Relaxed structures: La3Au on amorphous ZrO2

The learned potential PET-MAD made the oxide and the electrode by melting and quenching. DFT then relaxed the atoms toward forces of 0.1 eV/Å.

A periodic stack of oxide and electrode (Au10La28O84Zr42), relaxed in r2SCAN:
164
Lattice="10.5 0 0 0 10.5 0 0 0 25.5716" pbc="T T T"
Zr 3.798 0.544 0.093
O 3.906 8.928 0.11
Zr 7.805 2.419 0.2
Zr 3.375 3.816 0.481
O 10.418 5.681 0.562
O 5.47 7.129 0.915
O 2.027 0.128 1.042
O 5.602 0.138 1.04
O 1.52 3.074 1.029
O 7.005 4.213 0.98
Zr 9.538 7.331 1.095
Zr 3.168 7.381 1.146
O 7.808 8.911 1.137
O 9.487 3.223 1.311
O 4.21 2.234 1.503
O 1.206 7.782 1.507
O 10.241 0.417 1.792
O 3.424 5.393 1.857
O 7.585 1.663 2.076
O 8.476 6.077 2.515
Zr 8.381 10.234 2.496
Zr 0.564 2.344 2.646
Zr 1.131 9.438 2.681
Zr 5.565 1.412 2.833
Zr 8.103 4.088 2.85
O 3.178 8.728 2.906
O 9.64 8.437 2.958
O 6.607 10.286 3.587
O 6.313 3.221 3.657
O 2.073 3.344 3.706
O 1.315 0.788 3.905
O 9.684 3.183 3.899
Zr 3.663 5.016 3.977
O 4.107 0.896 4.195
O 9.056 0.014 4.431
O 4.973 6.389 4.523
Zr 8.739 6.913 4.486
O 1.265 8.874 4.72
O 7.929 4.941 4.805
O 10.405 5.806 4.808
Zr 3.421 9.421 4.869
Zr 2.68 2.068 5.166
O 4.295 3.566 5.337
O 2.44 5.604 5.306
Zr 7.257 10.193 5.559
O 7.439 8.012 5.702
Zr 0.177 10.494 5.741
Zr 6.468 3.658 5.776
O 5.259 9.484 5.834
Zr 9.995 4.037 5.896
Zr 1.105 7.119 5.901
O 6.557 1.542 6.135
O 0.531 2.079 6.149
O 2.547 0.189 6.34
Zr 5.425 7.386 6.302
O 3.254 7.892 6.29
O 5.987 5.385 6.822
O 8.83 10.472 6.905
O 8.302 3.536 6.957
O 0.905 4.452 7.312
La 3.5 4.741 7.42
La 4.745 0.661 7.744
La 9.017 8.366 7.989
La 8.113 1.66 8.383
La 1.506 2.156 8.43
La 2.345 8.736 8.472
La 7.239 5.333 8.872
Au 5.441 8.022 9.106
La 0.49 5.617 9.332
Au 5.199 3.11 9.423
La 3.935 6.076 10.99
La 10.131 0.052 11.16
La 6.47 9.753 11.409
La 10.214 3.367 11.657
La 9.791 7.18 11.726
La 2.663 9.557 11.692
La 3.362 2.526 11.87
La 6.803 3.161 11.95
La 6.424 5.955 13.443
Au 5.432 1.051 13.723
La 1.425 6.041 13.88
Au 9.083 4.58 14.136
La 0.71 9.975 14.199
Au 3.919 4.253 14.293
La 8.363 1.447 14.395
Au 2.795 1.515 14.85
La 4.074 9.164 14.853
Au 6.333 7.56 15.931
Au 1.557 7.511 16.43
Au 6.658 0.054 16.569
La 8.999 8.304 16.759
La 1.375 3.493 16.879
Au 9.629 1.14 16.974
La 4.782 2.312 17.024
La 4.144 5.76 16.978
La 8.193 4.446 17.076
O 6.001 4.253 17.899
La 1.527 10.171 17.935
O 9.036 6.445 18.244
La 5.63 8.492 18.833
Zr 0.398 5.835 19.031
O 8.087 8.873 19.065
O 3.484 9.436 19.176
Zr 7.961 0.45 19.316
O 7.933 2.646 19.275
O 1.355 3.653 19.404
O 3.978 6.44 19.401
O 4.496 2.753 19.581
O 1.051 8.587 19.716
Zr 10.014 2.893 19.811
O 5.871 0.147 19.968
O 9.984 0.655 19.982
Zr 6.329 3.789 19.951
Zr 3.139 4.498 20.127
Zr 3.908 0.783 20.216
O 6.796 5.792 20.215
Zr 8.501 7.106 20.205
O 9.423 4.952 20.472
Zr 2.823 7.86 20.521
O 1.735 5.994 20.728
O 2.02 0.824 21.223
O 6.392 8.225 21.229
Zr 0.439 9.813 21.258
O 4.942 4.522 21.469
O 9.473 8.449 21.476
O 7.761 0.488 21.562
O 4.061 9.365 21.647
O 7.188 3.176 21.814
O 9.835 2.742 21.875
O 4.509 1.651 22.08
O 2.468 3.822 22.095
Zr 5.832 6.416 22.095
O 3.745 6.794 22.206
Zr 6.042 10.011 22.172
O 8.161 6.618 22.312
O 1.698 8.302 22.323
Zr 8.727 4.625 22.439
Zr 2.335 1.949 22.93
Zr 8.736 1.485 23.012
Zr 1.961 5.761 23.015
Zr 5.439 3.211 23.143
O 10.083 10.347 23.085
O 0.002 5.389 23.299
O 6.741 4.997 23.393
Zr 8.981 8.221 23.469
Zr 3.435 8.601 23.57
O 7.433 9.388 23.743
O 5.546 7.457 23.912
O 5.016 10.12 23.994
O 2.338 10.437 24.038
O 6.737 1.947 24.085
O 0.738 2.021 24.18
O 8.865 3.476 24.237
O 3.722 2.255 24.472
O 2.098 4.448 24.577
O 2.624 6.994 24.661
O 4.822 4.519 24.79
Zr 0.434 0.15 25.133
O 8.988 0.944 25.098
O 8.105 6.934 25.056
O 10.181 8.695 25.097
Zr 0.172 4.015 25.207
Zr 6.41 5.773 25.349
Zr 6.143 8.893 25.469

A periodic stack of oxide and electrode (Au10La28O84Zr42), relaxed in r2SCAN:
164
Lattice="10.5 0 0 0 10.5 0 0 0 26.2557" pbc="T T T"
O 9.133 4.415 0.133
Zr 6.744 6.511 0.084
Zr 7.931 2.728 0.211
O 4.54 10.439 0.159
O 0.978 0.799 0.325
Zr 1.691 5.856 0.299
Zr 4.07 8.484 0.251
Zr 2.193 2.453 0.604
O 8.598 0.843 0.794
O 6.039 1.886 0.783
O 6.645 4.506 0.944
O 6.871 8.661 0.906
O 4.895 6.62 1.028
O 2.283 7.69 1.059
Zr 4.946 3.776 1.639
O 2.587 4.417 1.606
O 8.191 6.627 1.583
O 9.552 9.169 1.704
O 0.379 6.096 1.896
O 3.654 1.767 1.985
Zr 10.138 0.81 2.134
Zr 5.315 0.443 2.182
O 8.847 2.859 2.192
Zr 9.156 4.962 2.302
O 4.394 8.991 2.332
O 1.142 2.2 2.442
Zr 0.695 8.053 2.688
Zr 7.781 8.285 2.921
O 1.26 10.022 2.909
Zr 4.384 7.065 3.124
O 5.95 2.663 3.154
O 6.899 10.28 3.279
O 4.37 4.865 3.424
O 6.338 6.883 3.455
Zr 2.448 1.045 3.672
Zr 2.015 4.697 3.672
O 2.295 6.865 3.677
O 0.087 4.488 3.894
O 9.551 7.761 3.881
O 8 4.627 3.971
O 9.51 1.067 4.063
Zr 8.018 2.63 4.129
O 4.401 0.601 4.246
O 2.824 2.956 4.389
Zr 4.82 3.088 4.865
O 7.267 8.46 5.034
O 4.464 7.402 5.216
O 1.644 0.672 5.506
O 6.516 1.881 5.458
Zr 6.344 10.28 5.505
Zr 6.394 6.433 5.588
O 2.101 5.2 5.763
Zr 2.385 7.336 5.875
O 8.904 2.845 5.985
O 5.731 4.532 5.963
Zr 10.16 1.034 6.171
La 10.116 4.925 6.237
Zr 9.035 8.417 6.206
O 0.397 7.49 6.314
O 8.183 0.018 6.416
O 8.233 6.392 6.519
O 4.174 2.415 6.762
Zr 3.13 0.627 6.995
O 2.725 8.981 7.101
O 5.081 10.238 7.059
La 6.883 2.957 7.61
La 3.088 4.33 7.884
Au 1.088 1.909 8.324
La 4.655 8.15 8.367
La 0.814 8.808 8.616
La 8.377 10.366 8.954
La 8.029 6.419 9.076
Au 9.529 3.559 9.218
Au 0.724 5.889 9.189
Au 5.416 4.949 9.875
La 5.078 0.55 10.685
Au 2.979 6.1 10.996
La 0.905 1.194 11.163
La 7.56 3.098 11.306
La 0.212 4.907 12.04
La 1.927 8.746 12.073
La 8.386 8.929 12.19
La 5.522 7.294 12.316
La 3.969 3.628 12.47
La 3.948 0.47 14.085
La 7.397 1.179 14.413
La 0.511 1.325 14.36
La 2.03 6.481 14.635
La 7.721 5.101 14.705
La 9.804 8.621 14.902
Au 4.801 5.404 15.505
Au 0.069 4.117 15.636
La 5.336 8.332 15.611
Au 2.242 9.266 15.932
La 2.97 3.151 16.121
Au 5.68 1.877 16.778
Au 9.393 6.447 16.841
La 9.678 2.165 18.137
La 7.603 9.082 18.076
La 2.38 7.048 18.323
La 3.614 0.195 18.352
La 6.184 5.014 18.54
O 8.302 0.553 19.346
O 7.883 3.312 19.318
O 6.864 7.196 19.287
Zr 6.442 1.705 19.511
O 4.364 6.338 19.669
O 5.67 10.186 19.784
O 1.922 5.312 19.965
O 0.098 3.032 20.105
O 4.95 3.439 20.087
O 1.239 7.88 20.16
Zr 5.128 8.245 20.247
O 0.538 0.099 20.354
O 9.539 5.623 20.378
O 3.003 0.716 20.763
Zr 3.657 4.819 20.903
Zr 8.04 7.001 20.943
Zr 8.812 3.765 21.043
Zr 9.175 10.093 20.957
O 7.123 5.12 21.294
Zr 0.737 6.293 21.322
Zr 2.068 9.344 21.27
Zr 1.083 1.898 21.511
Zr 4.566 1.723 21.711
O 6.71 2.317 21.83
O 2.827 3.047 21.802
O 9.433 1.681 21.875
O 6.508 7.954 21.949
O 9.507 8.153 21.859
O 3.881 8.447 21.966
O 2.269 5.497 22.545
O 7.871 10.203 22.538
O 4.693 5.623 22.562
O 1.32 0.233 22.846
O 1.396 7.857 22.858
O 9.891 5.799 22.955
O 8.413 3.761 23.091
Zr 6.316 4.371 23.138
O 0.804 3.258 23.197
O 5.097 0.361 23.327
Zr 8.004 1.588 23.395
O 4.614 3.076 23.482
Zr 3.355 7.136 23.491
Zr 6.331 9.171 23.564
Zr 2.716 3.837 23.917
Zr 9.951 7.642 23.91
Zr 9.966 4.261 24.459
O 6.805 5.526 24.62
O 6.709 2.72 24.68
O 8.007 7.989 24.716
O 5.17 7.891 24.798
Zr 1.538 10.412 24.802
O 7.144 0.124 24.931
O 2.77 1.628 24.855
O 9.264 2.254 24.914
O 2.746 8.818 24.905
O 3.068 5.754 25.001
O 10.221 9.411 24.98
Zr 5.009 1.578 25.143
O 0.178 6.33 25.276
O 1.305 3.888 25.607
O 4.059 3.277 26.067
Zr 8.429 9.538 26.145

A periodic stack of oxide and electrode (Au10La28O84Zr42), relaxed in r2SCAN:
164
Lattice="10.5 0 0 0 10.5 0 0 0 25.4979" pbc="T T T"
O 4.541 2.487 0.027
Zr 6.988 5.766 0.316
Zr 3.532 7.385 0.435
Zr 8.674 9.272 0.389
O 4.813 9.053 0.489
Zr 9.833 3.986 0.606
O 2.548 0.536 0.67
O 8.481 2.286 0.764
O 1.041 2.712 0.82
Zr 6.381 2.244 1.107
O 7.265 7.825 1.128
O 1.887 8.342 1.088
O 10.355 0.05 1.218
O 5.202 6.371 1.224
O 9.728 7.928 1.509
O 0.764 5.071 1.551
O 6.249 4.203 1.709
O 5.179 0.777 1.765
O 8.388 5.394 1.88
O 7.785 10.206 1.937
O 3.245 3.855 2.01
Zr 0.857 6.92 2.245
Zr 5.831 9.397 2.277
Zr 1.87 10.157 2.355
Zr 9.267 1.236 2.593
O 3.014 6.676 2.594
O 9.714 3.278 2.8
Zr 4.547 5.166 2.774
Zr 1.528 3.268 3.014
Zr 8.216 7.264 2.999
O 7.315 2.049 3.132
O 3.718 9.375 3.23
O 0.799 1.258 3.425
Zr 7.732 4.056 3.423
O 6.173 7.85 3.569
O 10.055 6.674 3.77
O 1.249 8.591 3.78
O 5.627 3.983 4.087
O 1.331 4.76 4.284
O 5.98 10.411 4.254
O 7.663 5.823 4.4
O 3.019 2.589 4.477
Zr 3.143 7.686 4.458
Zr 3.885 0.567 4.644
O 9.104 0.765 4.592
O 8.455 8.498 4.7
O 4.096 5.864 4.809
Zr 7.273 1.425 5.358
Zr 10.332 7.949 5.374
O 7.988 3.428 5.459
Zr 6.488 8.708 5.486
Zr 0.394 1.052 5.691
Zr 4.326 3.678 5.651
O 4.382 8.565 5.835
O 2.333 0.168 5.86
O 5.243 1.855 5.907
O 1.78 7.189 5.974
Zr 0.949 5.019 6.225
O 0.494 2.975 6.31
Zr 7.584 5.319 6.418
O 9.688 6.383 6.611
O 10.458 9.617 6.566
O 7.056 10.28 6.668
O 6.658 7.146 6.759
O 2.846 4.574 6.9
O 5.757 4.604 7.036
La 4.345 6.543 7.373
La 2.058 9.385 7.948
La 9.345 2.918 8.222
La 5.207 0.853 8.282
La 8.791 10.182 8.315
La 2.238 3.428 8.935
La 9.515 6.181 9.176
La 6.152 3.874 9.381
Au 2.018 6.677 9.498
La 5.852 8.096 10.56
Au 3.391 10.041 10.671
La 6.66 0.85 11.204
Au 8.924 8.819 11.165
La 0.432 1.302 11.313
Au 8.46 3.469 11.413
Au 3.868 2.505 11.504
Au 0.687 4.602 11.48
La 3.706 5.426 11.697
La 1.244 8.203 12.133
La 8.955 5.912 13.367
La 3.855 0.382 13.65
La 5.932 3.525 13.882
La 4.953 7.562 14.041
La 7.932 9.547 14.025
Au 0.618 0.226 14.208
La 1.6 3.6 14.241
La 8.751 2.455 14.389
Au 1.968 6.572 14.666
Au 10.17 8.113 15.384
Au 5.759 9.325 16.373
La 3.857 5.145 16.633
La 1.49 1.48 16.837
La 6.907 6.557 16.858
La 2.581 8.747 17.012
La 5.299 1.536 17.403
La 8.524 3.005 17.461
La 0.088 5.978 17.559
La 8.927 9.778 17.805
O 10.008 1.293 18.254
O 3.133 2.168 18.634
O 7.905 5.077 18.578
O 1.892 7.129 18.834
O 3.776 5.068 19.048
O 0.232 4.032 19.084
O 3.769 8.977 19.127
O 5.71 7.072 19.217
O 7.215 0.156 19.297
O 5.802 2.993 19.382
Zr 2.188 3.72 19.539
Zr 5.93 5.012 19.633
Zr 2.922 0.383 19.831
Zr 5.814 9.142 19.759
O 8.405 2.656 19.885
O 9.854 6.561 19.852
Zr 3.645 7.015 20.005
O 4.926 0.536 20.338
Zr 0.545 8.085 20.314
Zr 9.939 1.347 20.38
Zr 9.112 4.671 20.399
O 9.679 9.718 20.451
Zr 6.665 1.677 20.645
O 1.471 1.914 20.64
O 1.869 9.68 21.051
O 7.265 4.908 21.262
O 4.58 8.34 21.422
O 2.239 4.351 21.461
O 4.724 5.619 21.487
O 2.181 7.119 21.517
O 7.044 8.855 21.535
O 8.301 0.941 21.958
O 10.074 4.937 22.151
O 10.173 7.965 22.422
Zr 8.8 9.48 22.445
O 6.464 2.564 22.494
Zr 0.861 3.16 22.498
Zr 2.648 8.869 22.788
Zr 5.989 4.538 22.912
Zr 2.963 5.694 23.015
Zr 5.797 8.298 23.142
O 4.457 9.949 23.467
O 4.162 4.166 23.632
Zr 10.445 6.261 23.551
O 3.954 7.444 23.794
Zr 8.014 1.972 23.88
O 2.107 2.154 23.899
O 6.362 6.359 23.914
O 1.287 4.686 23.977
O 1.507 9.86 23.994
O 7.654 8.744 24.062
O 9.931 2.77 24.194
O 9.293 0.136 24.279
O 7.113 3.878 24.661
Zr 0.736 0.954 24.912
O 6.576 0.953 24.931
O 9.202 5.701 25.009
Zr 4.363 0.472 25.219
Zr 2.843 3.594 25.344
O 3.057 5.584 25.356
